Relaxed crystal structures

LaNi4Au8 (I4/mmm), relaxed in r2SCAN:
{"group": "I4/mmm", "cell": {"a": 9.049, "c": 5.277}, "sites": [["La", "2a", 0, 0, 0], ["Ni", "8f", 0.25, 0.25, 0.25], ["Au", "8i", 0.3368, 0, 0], ["Au", "8j", 0.2781, 0.5, 0]]}

Tb2Ni3B6 (Cmmm), relaxed in r2SCAN:
{"group": "Cmmm", "cell": {"a": 7.723, "b": 8.643, "c": 3.469}, "sites": [["Tb", "4i", 0, 0.2253, 0], ["Ni", "2c", 0.5, 0, 0.5], ["Ni", "4g", 0.2734, 0, 0], ["B", "4h", 0.1134, 0, 0.5], ["B", "8q", 0.2347, 0.3512, 0.5]]}

LaNi2Si2 (P4/nmm), relaxed in r2SCAN:
{"group": "P4/nmm", "origin": 2, "cell": {"a": 4.07, "c": 9.712}, "sites": [["La", "2c", 0.25, 0.25, 0.2521], ["Ni", "2a", 0.75, 0.25, 0], ["Ni", "2c", 0.25, 0.25, 0.6212], ["Si", "2b", 0.75, 0.25, 0.5], ["Si", "2c", 0.25, 0.25, 0.8783]]}
